Relaxed crystal structures

Ca8Ti7TcO24 (P-1), relaxed in r2SCAN:
{"group": "P-1", "cell": {"a": 7.66, "b": 7.661, "c": 7.638, "alpha": 90, "beta": 90, "gamma": 88.99}, "sites": [["Tc", "1a", 0, 0, 0], ["Ti", "1b", 0, 0, 0.5], ["Ti", "1c", 0, 0.5, 0], ["Ti", "1d", 0.5, 0, 0], ["Ti", "1e", 0.5, 0.5, 0], ["Ti", "1f", 0.5, 0, 0.5], ["Ti", "1g", 0, 0.5, 0.5], ["Ti", "1h", 0.5, 0.5, 0.5], ["Ca", "2i", 0.766, 0.7752, 0.2511], ["Ca", "2i", 0.2684, 0.2765, 0.2513], ["Ca", "2i", 0.2779, 0.765, 0.2507], ["Ca", "2i", 0.7752, 0.2691, 0.2519], ["O", "2i", 0.0307, 0.9477, 0.2534], ["O", "2i", 0.5282, 0.4534, 0.2503], ["O", "2i", 0.4502, 0.0277, 0.2502], ["O", "2i", 0.9524, 0.5302, 0.2504], ["O", "2i", 0.2498, 0.5418, 0.0395], ["O", "2i", 0.7461, 0.043, 0.0437], ["O", "2i", 0.043, 0.2526, 0.043], ["O", "2i", 0.5417, 0.7492, 0.0396], ["O", "2i", 0.2499, 0.5402, 0.4607], ["O", "2i", 0.7492, 0.0398, 0.4582], ["O", "2i", 0.04, 0.25, 0.4579], ["O", "2i", 0.54, 0.7495, 0.4606]]}

Ca7Ti8TcO24 (Pm), relaxed in r2SCAN:
{"group": "Pm", "cell": {"a": 7.652, "b": 7.622, "c": 7.653, "beta": 91.01}, "sites": [["Ca", "1a", 0, 0, 0], ["Ca", "1a", 0.0089, 0, 0.5086], ["Ca", "1a", 0.4989, 0, 0.4988], ["Ca", "1a", 0.5078, 0, 0.0119], ["Ca", "1b", 0.4603, 0.5, 0.0455], ["Ca", "1b", 0.4647, 0.5, 0.5527], ["Ca", "1b", 0.9562, 0.5, 0.5438], ["Ti", "2c", 0.2345, 0.2507, 0.2751], ["Ti", "2c", 0.2352, 0.2498, 0.7746], ["Ti", "2c", 0.7332, 0.2483, 0.7717], ["Ti", "2c", 0.7389, 0.2485, 0.2716], ["Tc", "1b", 0.9695, 0.5, 0.0452], ["O", "1a", 0.1867, 0, 0.2473], ["O", "1a", 0.2585, 0, 0.8302], ["O", "1a", 0.6801, 0, 0.7484], ["O", "1a", 0.7562, 0, 0.3314], ["O", "1b", 0.203, 0.5, 0.7275], ["O", "1b", 0.278, 0.5, 0.3114], ["O", "1b", 0.7083, 0.5, 0.2296], ["O", "1b", 0.7796, 0.5, 0.8169], ["O", "2c", 0.1848, 0.2946, 0.0299], ["O", "2c", 0.2717, 0.2077, 0.5309], ["O", "2c", 0.4792, 0.2132, 0.2388], ["O", "2c", 0.4791, 0.29, 0.8219], ["O", "2c", 0.6898, 0.2933, 0.5322], ["O", "2c", 0.7673, 0.2011, 0.0318], ["O", "2c", 0.9787, 0.2083, 0.7388], ["O", "2c", 0.9807, 0.2823, 0.3268]]}

Ca7Ti8TcO24 (Pmm2), relaxed in r2SCAN:
{"group": "Pmm2", "cell": {"a": 7.613, "b": 7.625, "c": 7.675}, "sites": [["Ca", "1a", 0, 0, 0], ["Ca", "1a", 0, 0, 0.4566], ["Ca", "1b", 0, 0.5, 0.4695], ["Ca", "1b", 0, 0.5, 0.9702], ["Ca", "1c", 0.5, 0, 0.4263], ["Ca", "1c", 0.5, 0, 0.9254], ["Ca", "1d", 0.5, 0.5, 0.9387], ["Ti", "4i", 0.2483, 0.2493, 0.7038], ["Ti", "4i", 0.2541, 0.2535, 0.1969], ["Tc", "1d", 0.5, 0.5, 0.4493], ["O", "2e", 0.2226, 0, 0.2477], ["O", "2e", 0.2767, 0, 0.6483], ["O", "2f", 0.2192, 0.5, 0.7411], ["O", "2f", 0.2735, 0.5, 0.1416], ["O", "2g", 0, 0.2365, 0.6402], ["O", "2g", 0, 0.283, 0.2338], ["O", "2h", 0.5, 0.2096, 0.1567], ["O", "2h", 0.5, 0.2647, 0.7476], ["O", "4i", 0.2103, 0.208, 0.9463], ["O", "4i", 0.3076, 0.3091, 0.4457]]}

Ca15Ti15Tc2O48 (P1), relaxed in r2SCAN:
{"group": "P1", "cell": {"a": 10.73, "b": 10.917, "c": 9.328, "alpha": 90.02, "beta": 125.11, "gamma": 89.96}, "sites": [["Tc", "1a", 0.6206, 0.2669, 0.2501], ["Tc", "1a", 0.0001, -0.0002, 0.0004], ["Ti", "1a", 0.5, -0.0016, 0.0007], ["Ti", "1a", -0.0013, 0.4993, 0.0005], ["Ti", "1a", 0.4996, 0.497, -0.0006], ["Ti", "1a", 0.2505, 0.2509, 0.002], ["Ti", "1a", 0.7484, 0.2488, -0.0009], ["Ti", "1a", 0.2499, 0.7474, -0.001], ["Ti", "1a", 0.7497, 0.7487, 0.0005], ["Ti", "1a", 0.2506, -0.0042, 0.5014], ["Ti", "1a", 0.7487, -0.0012, 0.4991], ["Ti", "1a", 0.2483, 0.4998, 0.5], ["Ti", "1a", 0.7503, 0.4942, 0.5012], ["Ti", "1a", 0.0032, 0.247, 0.5031], ["Ti", "1a", 0.4983, 0.2488, 0.5006], ["Ti", "1a", -0.0013, 0.7476, 0.5003], ["Ti", "1a", 0.5021, 0.7471, 0.5003], ["Ca", "1a", 0.121, 0.2736, 0.252], ["Ca", "1a", 0.1213, 0.7689, 0.2499], ["Ca", "1a", 0.6202, 0.77, 0.2498], ["Ca", "1a", 0.3806, 0.0212, 0.2502], ["Ca", "1a", 0.8789, 0.0216, 0.252], ["Ca", "1a", 0.3794, 0.5211, 0.2503], ["Ca", "1a", 0.8781, 0.5195, 0.25], ["Ca", "1a", 0.3794, 0.228, 0.7494], ["Ca", "1a", 0.8794, 0.2295, 0.7498], ["Ca", "1a", 0.3802, 0.7274, 0.7508], ["Ca", "1a", 0.8782, 0.7262, 0.7478], ["Ca", "1a", 0.1206, 0.4787, 0.7503], ["Ca", "1a", 0.62, 0.4787, 0.7494], ["Ca", "1a", 0.1207, 0.9766, 0.7484], ["Ca", "1a", 0.6184, 0.9769, 0.7495], ["O", "1a", 0.1639, 0.4917, 0.25], ["O", "1a", 0.6622, 0.4873, 0.2499], ["O", "1a", 0.1674, 0.9888, 0.2538], ["O", "1a", 0.6637, 0.9871, 0.25], ["O", "1a", 0.3344, 0.2413, 0.2497], ["O", "1a", 0.8311, 0.2446, 0.2502], ["O", "1a", 0.3377, 0.7414, 0.2504], ["O", "1a", 0.8363, 0.7403, 0.2505], ["O", "1a", 0.3365, 0.012, 0.7503], ["O", "1a", 0.8321, 0.0127, 0.7464], ["O", "1a", 0.3361, 0.5105, 0.749], ["O", "1a", 0.837, 0.5101, 0.7511], ["O", "1a", 0.1645, 0.2594, 0.7499], ["O", "1a", 0.6639, 0.259, 0.7495], ["O", "1a", 0.164, 0.7584, 0.7496], ["O", "1a", 0.6639, 0.7593, 0.7505], ["O", "1a", 0.3696, 0.3983, 0.0351], ["O", "1a", 0.8754, 0.3954, 0.0409], ["O", "1a", 0.3735, 0.897, 0.0384], ["O", "1a", 0.8729, 0.8946, 0.0427], ["O", "1a", 0.4212, 0.1484, 0.0448], ["O", "1a", 0.9166, 0.148, 0.0449], ["O", "1a", 0.416, 0.6458, 0.0405], ["O", "1a", 0.9153, 0.6449, 0.0407], ["O", "1a", 0.0847, 0.3957, 0.459], ["O", "1a", 0.5849, 0.3983, 0.4651], ["O", "1a", 0.0851, 0.8961, 0.4614], ["O", "1a", 0.5845, 0.8967, 0.4605], ["O", "1a", 0.1232, 0.1463, 0.4577], ["O", "1a", 0.6248, 0.1481, 0.4539], ["O", "1a", 0.1246, 0.6454, 0.4588], ["O", "1a", 0.6258, 0.6463, 0.4606], ["O", "1a", 0.1287, 0.1055, 0.9583], ["O", "1a", 0.6264, 0.105, 0.9595], ["O", "1a", 0.126, 0.6051, 0.9604], ["O", "1a", 0.6254, 0.6054, 0.9609], ["O", "1a", 0.0844, 0.3548, 0.9601], ["O", "1a", 0.5821, 0.3577, 0.9512], ["O", "1a", 0.0832, 0.8526, 0.9569], ["O", "1a", 0.5831, 0.8552, 0.9585], ["O", "1a", 0.4168, 0.1057, 0.5404], ["O", "1a", 0.9165, 0.1054, 0.5402], ["O", "1a", 0.4153, 0.606, 0.5398], ["O", "1a", 0.9148, 0.606, 0.5396], ["O", "1a", 0.3743, 0.3551, 0.5397], ["O", "1a", 0.881, 0.3583, 0.5489], ["O", "1a", 0.3757, 0.8558, 0.5432], ["O", "1a", 0.8757, 0.8558, 0.5418]]}

Ba2Ca13Ti15Tc2O48 (P1), relaxed in r2SCAN:
{"group": "P1", "cell": {"a": 10.863, "b": 10.978, "c": 9.411, "alpha": 90.08, "beta": 125.24, "gamma": 89.85}, "sites": [["Tc", "1a", 0.6258, 0.2493, 0.2505], ["Tc", "1a", -0.0021, -0.0035, -0.0019], ["Ti", "1a", 0.4963, -0.0055, -0.0037], ["Ti", "1a", -0.0046, 0.4953, -0.0039], ["Ti", "1a", 0.496, 0.4912, -0.003], ["Ti", "1a", 0.2554, 0.2486, -0.001], ["Ti", "1a", 0.7415, 0.2443, -0.0062], ["Ti", "1a", 0.2432, 0.7429, -0.0056], ["Ti", "1a", 0.7538, 0.7457, -0.0042], ["Ti", "1a", 0.2497, 0.9898, 0.5037], ["Ti", "1a", 0.7493, -0.0056, 0.5032], ["Ti", "1a", 0.2488, 0.4961, 0.5026], ["Ti", "1a", 0.7478, 0.4887, 0.5014], ["Ti", "1a", 0.0012, 0.2425, 0.5079], ["Ti", "1a", 0.5054, 0.2463, 0.5034], ["Ti", "1a", 0.0065, 0.7437, 0.5033], ["Ti", "1a", 0.4993, 0.7423, 0.5037], ["Ba", "1a", 0.1252, 0.257, 0.2512], ["Ca", "1a", 0.1187, 0.76, 0.248], ["Ba", "1a", 0.6256, 0.7546, 0.2496], ["Ca", "1a", 0.3794, 0.0162, 0.2501], ["Ca", "1a", 0.8771, 0.0131, 0.2522], ["Ca", "1a", 0.3757, 0.5135, 0.2492], ["Ca", "1a", 0.8754, 0.5133, 0.249], ["Ca", "1a", 0.3776, 0.2274, 0.747], ["Ca", "1a", 0.8793, 0.2291, 0.7505], ["Ca", "1a", 0.3805, 0.7255, 0.7532], ["Ca", "1a", 0.8767, 0.725, 0.7463], ["Ca", "1a", 0.1213, 0.48, 0.7497], ["Ca", "1a", 0.6212, 0.4803, 0.7493], ["Ca", "1a", 0.1217, 0.9783, 0.7486], ["Ca", "1a", 0.6186, 0.9786, 0.7489], ["O", "1a", 0.1605, 0.5049, 0.2501], ["O", "1a", 0.6583, 0.4927, 0.25], ["O", "1a", 0.164, 0.9906, 0.2541], ["O", "1a", 0.6614, 0.002, 0.25], ["O", "1a", 0.3563, 0.2438, 0.2495], ["O", "1a", 0.8359, 0.2424, 0.2498], ["O", "1a", 0.3418, 0.7394, 0.251], ["O", "1a", 0.8604, 0.7405, 0.251], ["O", "1a", 0.3387, 0.0093, 0.75], ["O", "1a", 0.834, 0.0089, 0.7468], ["O", "1a", 0.3396, 0.507, 0.7495], ["O", "1a", 0.8402, 0.5065, 0.7506], ["O", "1a", 0.1643, 0.262, 0.7507], ["O", "1a", 0.6632, 0.262, 0.7487], ["O", "1a", 0.1629, 0.7624, 0.7493], ["O", "1a", 0.6637, 0.7631, 0.7512], ["O", "1a", 0.3703, 0.3973, 0.0321], ["O", "1a", 0.871, 0.3978, 0.0333], ["O", "1a", 0.3705, 0.8997, 0.0324], ["O", "1a", 0.8748, 0.8933, 0.0409], ["O", "1a", 0.4152, 0.1491, 0.0329], ["O", "1a", 0.8936, 0.1373, 0.0237], ["O", "1a", 0.3942, 0.637, 0.0191], ["O", "1a", 0.9096, 0.6456, 0.026], ["O", "1a", 0.0877, 0.3985, 0.4665], ["O", "1a", 0.588, 0.3976, 0.4673], ["O", "1a", 0.0888, 0.895, 0.4636], ["O", "1a", 0.5867, 0.8993, 0.4661], ["O", "1a", 0.1212, 0.1366, 0.4778], ["O", "1a", 0.631, 0.1488, 0.4661], ["O", "1a", 0.1342, 0.6468, 0.4736], ["O", "1a", 0.6261, 0.6379, 0.4825], ["O", "1a", 0.1279, 0.1097, 0.9641], ["O", "1a", 0.6164, 0.111, 0.9511], ["O", "1a", 0.1189, 0.6091, 0.9541], ["O", "1a", 0.6257, 0.6106, 0.9666], ["O", "1a", 0.089, 0.3602, 0.96], ["O", "1a", 0.5825, 0.3589, 0.952], ["O", "1a", 0.0845, 0.8533, 0.9585], ["O", "1a", 0.5879, 0.8618, 0.9589], ["O", "1a", 0.4105, 0.1111, 0.534], ["O", "1a", 0.9149, 0.1109, 0.5483], ["O", "1a", 0.4148, 0.6105, 0.5466], ["O", "1a", 0.9101, 0.611, 0.5342], ["O", "1a", 0.3793, 0.3614, 0.54], ["O", "1a", 0.8802, 0.3593, 0.5477], ["O", "1a", 0.3765, 0.8568, 0.5445], ["O", "1a", 0.8797, 0.8622, 0.5409]]}

Ca13Pb2Ti15Tc2O48 (P1), relaxed in r2SCAN:
{"group": "P1", "cell": {"a": 10.813, "b": 10.953, "c": 9.38, "alpha": 90.01, "beta": 125.19, "gamma": 89.98}, "sites": [["Tc", "1a", 0.6228, 0.2579, 0.2505], ["Tc", "1a", 0.999, 0.9978, 0.9991], ["Ti", "1a", 0.4979, 0.9943, 0.9985], ["Ti", "1a", 0.997, 0.4952, 0.9979], ["Ti", "1a", 0.498, 0.493, 0.9979], ["Ti", "1a", 0.2539, 0.2486, -0.0008], ["Ti", "1a", 0.7439, 0.2459, 0.9968], ["Ti", "1a", 0.2451, 0.7449, 0.9968], ["Ti", "1a", 0.7527, 0.7462, 0.9967], ["Ti", "1a", 0.2502, 0.9917, 0.5029], ["Ti", "1a", 0.749, 0.9942, 0.5014], ["Ti", "1a", 0.2491, 0.4963, 0.5021], ["Ti", "1a", 0.7494, 0.4905, 0.5019], ["Ti", "1a", 0.001, 0.2443, 0.5057], ["Ti", "1a", 0.5043, 0.2462, 0.5036], ["Ti", "1a", 0.0048, 0.7445, 0.5034], ["Ti", "1a", 0.4993, 0.7445, 0.5017], ["Pb", "1a", 0.1252, 0.2624, 0.2529], ["Ca", "1a", 0.1194, 0.7635, 0.2487], ["Pb", "1a", 0.6244, 0.7569, 0.2492], ["Ca", "1a", 0.38, 0.0187, 0.2503], ["Ca", "1a", 0.8778, 0.0167, 0.2522], ["Ca", "1a", 0.3775, 0.5167, 0.2497], ["Ca", "1a", 0.8773, 0.5165, 0.2495], ["Ca", "1a", 0.3782, 0.2267, 0.7475], ["Ca", "1a", 0.8798, 0.2283, 0.7508], ["Ca", "1a", 0.3808, 0.7258, 0.753], ["Ca", "1a", 0.8771, 0.725, 0.7465], ["Ca", "1a", 0.1212, 0.4794, 0.75], ["Ca", "1a", 0.6212, 0.4796, 0.7497], ["Ca", "1a", 0.1216, 0.9776, 0.7487], ["Ca", "1a", 0.6188, 0.9779, 0.7493], ["O", "1a", 0.1615, 0.5022, 0.25], ["O", "1a", 0.6608, 0.4902, 0.25], ["O", "1a", 0.1659, 0.9892, 0.254], ["O", "1a", 0.6617, 0.9982, 0.25], ["O", "1a", 0.3479, 0.2426, 0.2496], ["O", "1a", 0.8326, 0.2442, 0.2499], ["O", "1a", 0.3388, 0.7409, 0.2508], ["O", "1a", 0.8512, 0.7403, 0.2509], ["O", "1a", 0.3376, 0.0109, 0.7499], ["O", "1a", 0.8331, 0.0111, 0.7468], ["O", "1a", 0.338, 0.5092, 0.7497], ["O", "1a", 0.8385, 0.5088, 0.7505], ["O", "1a", 0.1645, 0.2608, 0.7501], ["O", "1a", 0.6639, 0.2607, 0.7494], ["O", "1a", 0.1639, 0.7606, 0.7499], ["O", "1a", 0.6638, 0.7613, 0.7506], ["O", "1a", 0.3703, 0.398, 0.0336], ["O", "1a", 0.8703, 0.3982, 0.0343], ["O", "1a", 0.369, 0.9001, 0.0327], ["O", "1a", 0.8736, 0.8943, 0.0415], ["O", "1a", 0.4173, 0.1496, 0.0372], ["O", "1a", 0.9033, 0.1417, 0.0331], ["O", "1a", 0.4035, 0.6408, 0.0289], ["O", "1a", 0.9115, 0.6459, 0.0316], ["O", "1a", 0.0862, 0.3986, 0.4653], ["O", "1a", 0.5869, 0.3982, 0.4662], ["O", "1a", 0.0871, 0.896, 0.463], ["O", "1a", 0.5853, 0.8996, 0.4662], ["O", "1a", 0.1218, 0.1409, 0.469], ["O", "1a", 0.6286, 0.1492, 0.4618], ["O", "1a", 0.1303, 0.6468, 0.468], ["O", "1a", 0.6251, 0.6414, 0.4725], ["O", "1a", 0.1281, 0.1078, 0.9609], ["O", "1a", 0.6209, 0.1087, 0.9547], ["O", "1a", 0.122, 0.6077, 0.9565], ["O", "1a", 0.6253, 0.6082, 0.9635], ["O", "1a", 0.0863, 0.3589, 0.9578], ["O", "1a", 0.5813, 0.3582, 0.9507], ["O", "1a", 0.0831, 0.8527, 0.9573], ["O", "1a", 0.5849, 0.8596, 0.9568], ["O", "1a", 0.4139, 0.1086, 0.5376], ["O", "1a", 0.9159, 0.1088, 0.5448], ["O", "1a", 0.4154, 0.6089, 0.5441], ["O", "1a", 0.9128, 0.6088, 0.5374], ["O", "1a", 0.3783, 0.3595, 0.5417], ["O", "1a", 0.8806, 0.3587, 0.5491], ["O", "1a", 0.3758, 0.8561, 0.5445], ["O", "1a", 0.8794, 0.8602, 0.5438]]}

Ca15Hf2Ti13Tc2O48 (P1), relaxed in r2SCAN:
{"group": "P1", "cell": {"a": 10.787, "b": 11.002, "c": 9.387, "alpha": 90.03, "beta": 125.08, "gamma": 89.92}, "sites": [["Tc", "1a", 0.6253, 0.2634, 0.2497], ["Tc", "1a", 0.0003, 0.001, 0.0016], ["Ti", "1a", 0.4994, 0.9938, -0.0009], ["Ti", "1a", -0.002, 0.4956, 0.001], ["Hf", "1a", 0.5008, 0.4983, 0.0005], ["Ti", "1a", 0.2555, 0.2497, 0.0076], ["Ti", "1a", 0.7459, 0.2457, -0.0023], ["Ti", "1a", 0.2484, 0.7459, 0.0043], ["Ti", "1a", 0.7545, 0.7488, 0.0049], ["Ti", "1a", 0.2494, 0.9923, 0.5008], ["Hf", "1a", 0.7502, 0.0003, 0.4986], ["Ti", "1a", 0.2492, 0.5006, 0.501], ["Ti", "1a", 0.7511, 0.4899, 0.502], ["Ti", "1a", 0.0103, 0.2482, 0.5076], ["Ti", "1a", 0.4977, 0.2472, 0.5026], ["Ti", "1a", 0.0031, 0.7435, 0.5081], ["Ti", "1a", 0.5074, 0.7465, 0.5034], ["Ca", "1a", 0.1207, 0.2745, 0.253], ["Ca", "1a", 0.1205, 0.7694, 0.2501], ["Ca", "1a", 0.6227, 0.7686, 0.2514], ["Ca", "1a", 0.3728, 0.0213, 0.2454], ["Ca", "1a", 0.8849, 0.0241, 0.2504], ["Ca", "1a", 0.377, 0.5213, 0.2573], ["Ca", "1a", 0.8872, 0.5216, 0.2535], ["Ca", "1a", 0.3789, 0.2232, 0.7456], ["Ca", "1a", 0.8848, 0.2323, 0.7583], ["Ca", "1a", 0.379, 0.7301, 0.7457], ["Ca", "1a", 0.8817, 0.722, 0.7528], ["Ca", "1a", 0.1162, 0.4763, 0.7515], ["Ca", "1a", 0.6227, 0.4767, 0.745], ["Ca", "1a", 0.128, 0.9745, 0.7545], ["Ca", "1a", 0.6152, 0.9749, 0.7515], ["O", "1a", 0.1598, 0.4922, 0.2481], ["O", "1a", 0.6757, 0.4861, 0.2587], ["O", "1a", 0.1661, 0.9886, 0.2549], ["O", "1a", 0.6672, 0.9847, 0.24], ["O", "1a", 0.3314, 0.24, 0.249], ["O", "1a", 0.832, 0.2438, 0.2486], ["O", "1a", 0.3332, 0.7399, 0.2475], ["O", "1a", 0.8355, 0.7391, 0.2471], ["O", "1a", 0.3381, 0.0116, 0.7491], ["O", "1a", 0.8297, 0.0167, 0.7536], ["O", "1a", 0.3253, 0.5143, 0.7406], ["O", "1a", 0.8396, 0.51, 0.7508], ["O", "1a", 0.1673, 0.2621, 0.7508], ["O", "1a", 0.6651, 0.259, 0.7464], ["O", "1a", 0.1659, 0.7587, 0.7488], ["O", "1a", 0.6639, 0.7623, 0.7455], ["O", "1a", 0.3656, 0.3978, 0.043], ["O", "1a", 0.874, 0.397, 0.0375], ["O", "1a", 0.3731, 0.9002, 0.0365], ["O", "1a", 0.8735, 0.8951, 0.0427], ["O", "1a", 0.4206, 0.1491, 0.0438], ["O", "1a", 0.9188, 0.149, 0.047], ["O", "1a", 0.4179, 0.6525, 0.0455], ["O", "1a", 0.9155, 0.6471, 0.0372], ["O", "1a", 0.0848, 0.3953, 0.4572], ["O", "1a", 0.5859, 0.4004, 0.465], ["O", "1a", 0.0861, 0.8972, 0.4624], ["O", "1a", 0.573, 0.8938, 0.4491], ["O", "1a", 0.1262, 0.1481, 0.4595], ["O", "1a", 0.6178, 0.1535, 0.446], ["O", "1a", 0.1231, 0.6461, 0.4545], ["O", "1a", 0.625, 0.6458, 0.4597], ["O", "1a", 0.1281, 0.106, 0.9583], ["O", "1a", 0.6268, 0.1056, 0.9566], ["O", "1a", 0.1264, 0.6064, 0.9589], ["O", "1a", 0.6271, 0.6084, 0.9512], ["O", "1a", 0.0838, 0.3559, 0.9608], ["O", "1a", 0.5805, 0.352, 0.9412], ["O", "1a", 0.0836, 0.8545, 0.9561], ["O", "1a", 0.5807, 0.8553, 0.9527], ["O", "1a", 0.4181, 0.1066, 0.5407], ["O", "1a", 0.9266, 0.1072, 0.546], ["O", "1a", 0.414, 0.6055, 0.538], ["O", "1a", 0.9187, 0.6051, 0.5413], ["O", "1a", 0.3742, 0.3567, 0.5381], ["O", "1a", 0.8825, 0.3568, 0.5523], ["O", "1a", 0.3741, 0.8562, 0.5418], ["O", "1a", 0.8792, 0.8488, 0.5458]]}

Ca15Ti15Ru2O48 (P1), relaxed in r2SCAN:
{"group": "P1", "cell": {"a": 10.719, "b": 10.894, "c": 9.331, "alpha": 89.94, "beta": 125.06, "gamma": 90.1}, "sites": [["Ru", "1a", 0.6371, 0.2601, 0.251], ["Ru", "1a", 0.0009, 0, -0.0001], ["Ti", "1a", 0.5012, -0.0034, -0.0006], ["Ti", "1a", -0.001, 0.4962, -0.0006], ["Ti", "1a", 0.4975, 0.4937, -0.0015], ["Ti", "1a", 0.2547, 0.2509, 0.003], ["Ti", "1a", 0.745, 0.248, -0.0055], ["Ti", "1a", 0.2539, 0.7459, 0.001], ["Ti", "1a", 0.7525, 0.7479, 0.001], ["Ti", "1a", 0.2529, -0.0036, 0.5004], ["Ti", "1a", 0.7512, -0.0028, 0.5009], ["Ti", "1a", 0.2493, 0.4971, 0.5002], ["Ti", "1a", 0.7492, 0.4916, 0.5011], ["Ti", "1a", 0.005, 0.2455, 0.5053], ["Ti", "1a", 0.5005, 0.2507, 0.4973], ["Ti", "1a", 0.0007, 0.7471, 0.4991], ["Ti", "1a", 0.5024, 0.7468, 0.4993], ["Ca", "1a", 0.1207, 0.2725, 0.2516], ["Ca", "1a", 0.1203, 0.7695, 0.2488], ["Ca", "1a", 0.6226, 0.772, 0.2511], ["Ca", "1a", 0.3791, 0.0228, 0.2493], ["Ca", "1a", 0.8817, 0.0195, 0.2521], ["Ca", "1a", 0.3788, 0.5204, 0.2512], ["Ca", "1a", 0.8772, 0.5196, 0.2498], ["Ca", "1a", 0.3786, 0.2263, 0.7468], ["Ca", "1a", 0.8824, 0.2268, 0.7521], ["Ca", "1a", 0.3803, 0.7267, 0.75], ["Ca", "1a", 0.8791, 0.7254, 0.7474], ["Ca", "1a", 0.1201, 0.4795, 0.7497], ["Ca", "1a", 0.6203, 0.4803, 0.7493], ["Ca", "1a", 0.1218, 0.976, 0.7499], ["Ca", "1a", 0.6208, 0.9759, 0.7493], ["O", "1a", 0.1626, 0.4915, 0.2504], ["O", "1a", 0.6592, 0.4772, 0.2498], ["O", "1a", 0.1667, 0.9887, 0.2556], ["O", "1a", 0.6646, 0.9897, 0.2497], ["O", "1a", 0.3362, 0.2462, 0.2512], ["O", "1a", 0.8374, 0.2414, 0.2496], ["O", "1a", 0.3362, 0.743, 0.2498], ["O", "1a", 0.8369, 0.7415, 0.2513], ["O", "1a", 0.3376, 0.0131, 0.7523], ["O", "1a", 0.8319, 0.0137, 0.7439], ["O", "1a", 0.3367, 0.5112, 0.7497], ["O", "1a", 0.8379, 0.5107, 0.7515], ["O", "1a", 0.1651, 0.2595, 0.7503], ["O", "1a", 0.6656, 0.2586, 0.7506], ["O", "1a", 0.1628, 0.7577, 0.7516], ["O", "1a", 0.6627, 0.7572, 0.7496], ["O", "1a", 0.3583, 0.4054, 0.0265], ["O", "1a", 0.874, 0.395, 0.0407], ["O", "1a", 0.372, 0.8998, 0.0382], ["O", "1a", 0.8703, 0.8942, 0.04], ["O", "1a", 0.4272, 0.155, 0.0492], ["O", "1a", 0.9193, 0.1452, 0.0421], ["O", "1a", 0.4174, 0.648, 0.0433], ["O", "1a", 0.914, 0.645, 0.0409], ["O", "1a", 0.0832, 0.3968, 0.4598], ["O", "1a", 0.5826, 0.4048, 0.4751], ["O", "1a", 0.086, 0.896, 0.4653], ["O", "1a", 0.5833, 0.8988, 0.4597], ["O", "1a", 0.1268, 0.1471, 0.4603], ["O", "1a", 0.6264, 0.1542, 0.4502], ["O", "1a", 0.1244, 0.6464, 0.4601], ["O", "1a", 0.6247, 0.6475, 0.4578], ["O", "1a", 0.1341, 0.1066, 0.9622], ["O", "1a", 0.6284, 0.1033, 0.9579], ["O", "1a", 0.1254, 0.6072, 0.9616], ["O", "1a", 0.6256, 0.6042, 0.9648], ["O", "1a", 0.0823, 0.355, 0.9602], ["O", "1a", 0.5808, 0.3545, 0.9522], ["O", "1a", 0.08, 0.8567, 0.9569], ["O", "1a", 0.5817, 0.8551, 0.9596], ["O", "1a", 0.4188, 0.106, 0.5396], ["O", "1a", 0.9197, 0.1041, 0.5407], ["O", "1a", 0.414, 0.6065, 0.5384], ["O", "1a", 0.9116, 0.6047, 0.5363], ["O", "1a", 0.3725, 0.3551, 0.541], ["O", "1a", 0.8776, 0.3552, 0.5471], ["O", "1a", 0.3763, 0.8564, 0.5442], ["O", "1a", 0.8734, 0.8559, 0.5411]]}
